Relaxed structures from a DFT study of CH3CH2CH2CH adsorbed on Rh(111)

They can include metastable forms and reference structures, such as a clean host or a free molecule. Learned potentials proposed many of the starting structures, and made any amorphous part.

A slab (C4H8Rh64), relaxed in rev-vdW-DF2 with the first 32 atoms held:
76
Lattice="10.7803 0 0 -5.3901 9.336 0 0 0 25" pbc="T T F"
Rh 0 1.556 6
Rh 2.695 1.556 6
Rh 5.39 1.556 6
Rh 8.085 1.556 6
Rh -1.347 3.89 6
Rh 1.347 3.89 6
Rh 4.043 3.89 6
Rh 6.738 3.89 6
Rh -2.695 6.224 6
Rh 0 6.224 6
Rh 2.695 6.224 6
Rh 5.39 6.224 6
Rh -4.043 8.558 6
Rh -1.348 8.558 6
Rh 1.348 8.558 6
Rh 4.043 8.558 6
Rh 1.347 0.778 8.2
Rh 4.043 0.778 8.2
Rh 6.738 0.778 8.2
Rh 9.433 0.778 8.2
Rh 0 3.112 8.2
Rh 2.695 3.112 8.2
Rh 5.39 3.112 8.2
Rh 8.085 3.112 8.2
Rh -1.347 5.446 8.2
Rh 1.347 5.446 8.2
Rh 4.043 5.446 8.2
Rh 6.738 5.446 8.2
Rh -2.695 7.78 8.2
Rh 0 7.78 8.2
Rh 2.695 7.78 8.2
Rh 5.39 7.78 8.2
Rh 2.685 0.006 10.365
Rh 5.39 0 10.368
Rh 8.089 0.005 10.371
Rh 10.773 0.001 10.361
Rh 1.347 2.326 10.371
Rh 4.037 2.336 10.361
Rh 6.738 2.334 10.361
Rh 9.428 2.326 10.365
Rh -0.003 4.669 10.367
Rh 2.688 4.676 10.366
Rh 5.386 4.675 10.362
Rh 8.081 4.672 10.367
Rh -1.353 7.006 10.363
Rh 1.349 7.008 10.373
Rh 4.046 7.008 10.373
Rh 6.726 7.009 10.362
Rh 2.723 1.579 12.529
Rh 5.382 1.563 12.528
Rh 8.04 1.599 12.53
Rh -1.349 3.893 12.534
Rh 1.336 3.894 12.533
Rh 4.037 3.895 12.526
Rh 6.731 3.897 12.529
Rh -2.702 6.231 12.534
Rh -0.021 6.221 12.533
Rh 5.397 6.183 12.53
Rh -1.357 8.561 12.535
Rh -0.006 1.598 12.619
Rh 2.692 6.203 12.562
Rh -4.011 8.548 12.619
Rh 1.316 8.579 12.564
Rh 4.033 8.562 12.627
H 2.643 7.766 13.571
C 0.021 0.017 13.822
H -3.344 7.468 15.03
C -0.012 0.061 15.318
H 4.94 7.284 15.499
H 9.792 0.494 15.605
H 0.763 0.77 15.667
C 5.57 8.033 16.011
C -3.758 7.57 16.051
H -3.664 6.59 16.541
H -3.123 8.29 16.591
H 5.181 8.122 17.038

A slab (C4H8Rh64), relaxed in rev-vdW-DF2 with the first 32 atoms held:
76
Lattice="10.7803 0 0 -5.3901 9.336 0 0 0 25" pbc="T T F"
Rh 0 1.556 6
Rh 2.695 1.556 6
Rh 5.39 1.556 6
Rh 8.085 1.556 6
Rh -1.347 3.89 6
Rh 1.347 3.89 6
Rh 4.043 3.89 6
Rh 6.738 3.89 6
Rh -2.695 6.224 6
Rh 0 6.224 6
Rh 2.695 6.224 6
Rh 5.39 6.224 6
Rh -4.043 8.558 6
Rh -1.348 8.558 6
Rh 1.348 8.558 6
Rh 4.043 8.558 6
Rh 1.347 0.778 8.2
Rh 4.043 0.778 8.2
Rh 6.738 0.778 8.2
Rh 9.433 0.778 8.2
Rh 0 3.112 8.2
Rh 2.695 3.112 8.2
Rh 5.39 3.112 8.2
Rh 8.085 3.112 8.2
Rh -1.347 5.446 8.2
Rh 1.347 5.446 8.2
Rh 4.043 5.446 8.2
Rh 6.738 5.446 8.2
Rh -2.695 7.78 8.2
Rh 0 7.78 8.2
Rh 2.695 7.78 8.2
Rh 5.39 7.78 8.2
Rh 2.686 0.006 10.368
Rh 5.381 0.007 10.366
Rh 8.083 0.005 10.366
Rh -1.334 2.326 10.402
Rh 1.354 2.332 10.366
Rh 4.042 2.339 10.357
Rh 6.735 2.34 10.367
Rh -0.005 4.667 10.366
Rh 2.687 4.668 10.366
Rh 5.384 4.671 10.368
Rh 8.079 4.667 10.368
Rh -1.359 7.007 10.365
Rh 1.339 7.007 10.364
Rh 4.039 7.009 10.366
Rh 6.732 6.998 10.354
Rh -5.386 9.331 10.364
Rh 5.353 1.562 12.533
Rh 8.052 1.567 12.534
Rh -1.373 3.914 12.534
Rh 1.333 3.939 12.533
Rh 4.02 3.886 12.53
Rh 6.719 3.901 12.536
Rh -0.015 6.231 12.53
Rh 2.689 6.228 12.528
Rh 5.383 6.245 12.529
Rh -2.719 6.252 12.532
Rh -1.324 8.545 12.534
Rh 3.994 8.548 12.536
Rh 1.333 8.568 12.53
Rh -0.044 1.582 12.597
Rh 2.674 1.565 12.634
Rh -4.057 8.571 12.615
C 1.418 0.727 13.985
H 0.367 1.34 14.254
H 4.437 9.021 15.275
H 2.926 0.108 15.36
C 1.869 0.418 15.402
H -4.227 7.715 15.521
H 1.825 1.348 16.001
C -4.347 8.651 16.095
C 4.95 8.974 16.252
H 10.187 0.605 16.758
H 4.442 8.198 16.843
H -3.894 8.478 17.085

A slab (C4H8Rh64), relaxed in rev-vdW-DF2 with the first 32 atoms held:
76
Lattice="10.7803 0 0 -5.3901 9.336 0 0 0 25" pbc="T T F"
Rh 0 1.556 6
Rh 2.695 1.556 6
Rh 5.39 1.556 6
Rh 8.085 1.556 6
Rh -1.347 3.89 6
Rh 1.347 3.89 6
Rh 4.043 3.89 6
Rh 6.738 3.89 6
Rh -2.695 6.224 6
Rh 0 6.224 6
Rh 2.695 6.224 6
Rh 5.39 6.224 6
Rh -4.043 8.558 6
Rh -1.348 8.558 6
Rh 1.348 8.558 6
Rh 4.043 8.558 6
Rh 1.347 0.778 8.2
Rh 4.043 0.778 8.2
Rh 6.738 0.778 8.2
Rh 9.433 0.778 8.2
Rh 0 3.112 8.2
Rh 2.695 3.112 8.2
Rh 5.39 3.112 8.2
Rh 8.085 3.112 8.2
Rh -1.347 5.446 8.2
Rh 1.347 5.446 8.2
Rh 4.043 5.446 8.2
Rh 6.738 5.446 8.2
Rh -2.695 7.78 8.2
Rh 0 7.78 8.2
Rh 2.695 7.78 8.2
Rh 5.39 7.78 8.2
Rh 2.686 0.005 10.371
Rh 5.379 0.008 10.361
Rh 8.08 0.001 10.367
Rh 1.346 2.339 10.366
Rh 4.041 2.34 10.367
Rh 6.729 2.346 10.373
Rh 9.427 2.337 10.362
Rh -0.004 4.672 10.367
Rh 2.699 4.67 10.368
Rh 5.375 4.677 10.369
Rh 8.072 4.671 10.373
Rh -1.361 7.007 10.364
Rh 1.347 7.003 10.363
Rh 4.044 6.997 10.369
Rh 6.731 7 10.368
Rh 5.385 9.334 10.365
Rh 5.38 1.549 12.524
Rh 8.086 1.546 12.527
Rh -0.004 1.558 12.529
Rh 2.692 1.579 12.535
Rh -1.339 3.893 12.525
Rh 1.333 3.893 12.534
Rh -2.692 6.237 12.53
Rh -0.017 6.234 12.529
Rh 2.647 6.252 12.516
Rh -4.065 8.553 12.531
Rh -1.36 8.567 12.529
Rh 1.329 8.57 12.53
Rh 4.034 8.568 12.533
Rh 4.028 3.911 12.639
Rh 6.763 3.873 12.556
Rh 5.367 6.216 12.645
C 4.78 5.016 14.191
H 6.714 3.963 14.558
H 3.971 5.492 14.781
C 5.789 4.352 15.099
H -2.798 6.136 15.204
H 6.521 7.153 15.249
H 5.33 3.434 15.512
C -3.658 6.439 15.833
C 6.302 5.227 16.257
H -3.253 6.973 16.706
H 5.426 5.554 16.845
H 6.903 4.583 16.921

A slab (C4H8Rh64), relaxed in rev-vdW-DF2 with the first 32 atoms held:
76
Lattice="10.7803 0 0 -5.3901 9.336 0 0 0 25" pbc="T T F"
Rh 0 1.556 6
Rh 2.695 1.556 6
Rh 5.39 1.556 6
Rh 8.085 1.556 6
Rh -1.347 3.89 6
Rh 1.347 3.89 6
Rh 4.043 3.89 6
Rh 6.738 3.89 6
Rh -2.695 6.224 6
Rh 0 6.224 6
Rh 2.695 6.224 6
Rh 5.39 6.224 6
Rh -4.043 8.558 6
Rh -1.348 8.558 6
Rh 1.348 8.558 6
Rh 4.043 8.558 6
Rh 1.347 0.778 8.2
Rh 4.043 0.778 8.2
Rh 6.738 0.778 8.2
Rh 9.433 0.778 8.2
Rh 0 3.112 8.2
Rh 2.695 3.112 8.2
Rh 5.39 3.112 8.2
Rh 8.085 3.112 8.2
Rh -1.347 5.446 8.2
Rh 1.347 5.446 8.2
Rh 4.043 5.446 8.2
Rh 6.738 5.446 8.2
Rh -2.695 7.78 8.2
Rh 0 7.78 8.2
Rh 2.695 7.78 8.2
Rh 5.39 7.78 8.2
Rh 2.69 0.002 10.363
Rh 5.387 0.002 10.367
Rh 8.091 0.005 10.372
Rh 10.769 0.004 10.362
Rh -1.353 2.341 10.36
Rh 1.336 2.341 10.363
Rh 4.037 2.336 10.367
Rh 6.742 2.342 10.365
Rh -0.004 4.662 10.375
Rh 2.685 4.668 10.365
Rh 5.391 4.668 10.361
Rh 8.082 4.663 10.37
Rh -4.042 7.002 10.369
Rh -1.352 6.998 10.373
Rh 1.338 7.003 10.365
Rh 4.039 7.006 10.361
Rh 2.687 1.556 12.533
Rh 5.388 1.556 12.535
Rh 1.385 3.903 12.54
Rh 4.036 3.891 12.528
Rh 6.679 3.908 12.53
Rh 2.688 6.229 12.525
Rh 5.381 6.226 12.528
Rh 4.038 8.522 12.529
Rh -4.05 8.564 12.536
Rh -1.356 8.578 12.533
Rh 1.34 8.567 12.533
Rh 0.029 1.529 12.605
Rh 8.048 1.542 12.621
Rh -1.355 3.894 12.628
Rh -2.728 6.24 12.564
Rh 0.016 6.242 12.558
H -1.359 5.504 13.57
C 9.445 2.306 13.816
H 0.995 3.857 14.835
C 9.422 2.247 15.313
H 0.648 1.461 15.539
H 8.892 1.32 15.598
H 8.811 3.09 15.687
C 0.76 3.596 15.89
C 0.031 2.262 15.983
H 0.154 4.423 16.29
H 1.717 3.567 16.429
H -0.114 1.998 17.043

A slab (C4H8Rh64), relaxed in rev-vdW-DF2 with the first 32 atoms held:
76
Lattice="10.7803 0 0 -5.3901 9.336 0 0 0 25" pbc="T T F"
Rh 0 1.556 6
Rh 2.695 1.556 6
Rh 5.39 1.556 6
Rh 8.085 1.556 6
Rh -1.347 3.89 6
Rh 1.347 3.89 6
Rh 4.043 3.89 6
Rh 6.738 3.89 6
Rh -2.695 6.224 6
Rh 0 6.224 6
Rh 2.695 6.224 6
Rh 5.39 6.224 6
Rh -4.043 8.558 6
Rh -1.348 8.558 6
Rh 1.348 8.558 6
Rh 4.043 8.558 6
Rh 1.347 0.778 8.2
Rh 4.043 0.778 8.2
Rh 6.738 0.778 8.2
Rh 9.433 0.778 8.2
Rh 0 3.112 8.2
Rh 2.695 3.112 8.2
Rh 5.39 3.112 8.2
Rh 8.085 3.112 8.2
Rh -1.347 5.446 8.2
Rh 1.347 5.446 8.2
Rh 4.043 5.446 8.2
Rh 6.738 5.446 8.2
Rh -2.695 7.78 8.2
Rh 0 7.78 8.2
Rh 2.695 7.78 8.2
Rh 5.39 7.78 8.2
Rh -0.002 0.002 10.359
Rh 2.684 0.005 10.368
Rh 5.381 0 10.371
Rh 8.087 0.007 10.366
Rh 1.346 2.325 10.368
Rh 4.034 2.335 10.363
Rh 6.736 2.335 10.362
Rh 9.428 2.328 10.367
Rh -2.7 4.675 10.37
Rh -0.006 4.669 10.366
Rh 2.687 4.672 10.363
Rh 5.386 4.675 10.363
Rh -1.357 7.008 10.369
Rh 1.344 7.006 10.366
Rh 4.05 7.008 10.368
Rh 6.728 7.01 10.37
Rh 2.721 1.591 12.529
Rh 5.38 1.563 12.529
Rh 8.038 1.582 12.529
Rh -1.35 3.893 12.533
Rh 1.336 3.894 12.534
Rh 4.032 3.896 12.526
Rh 6.727 3.895 12.529
Rh 0.004 6.222 12.534
Rh 2.687 6.233 12.534
Rh 5.37 6.185 12.531
Rh 1.343 8.558 12.535
Rh -0.02 1.593 12.623
Rh -2.702 6.204 12.56
Rh -4.046 8.56 12.633
Rh -1.335 8.574 12.56
Rh 3.999 8.55 12.618
H -2.686 7.772 13.582
C 10.748 0.012 13.828
H 0.642 2.695 15.021
C 5.321 9.304 15.324
H 1.994 0.596 15.524
H 5.409 8.241 15.615
H 9.714 0.308 15.663
C 1.029 0.795 16.023
C 0.739 2.291 16.047
H 1.549 2.848 16.542
H -0.203 2.508 16.575
H 1.125 0.419 17.054
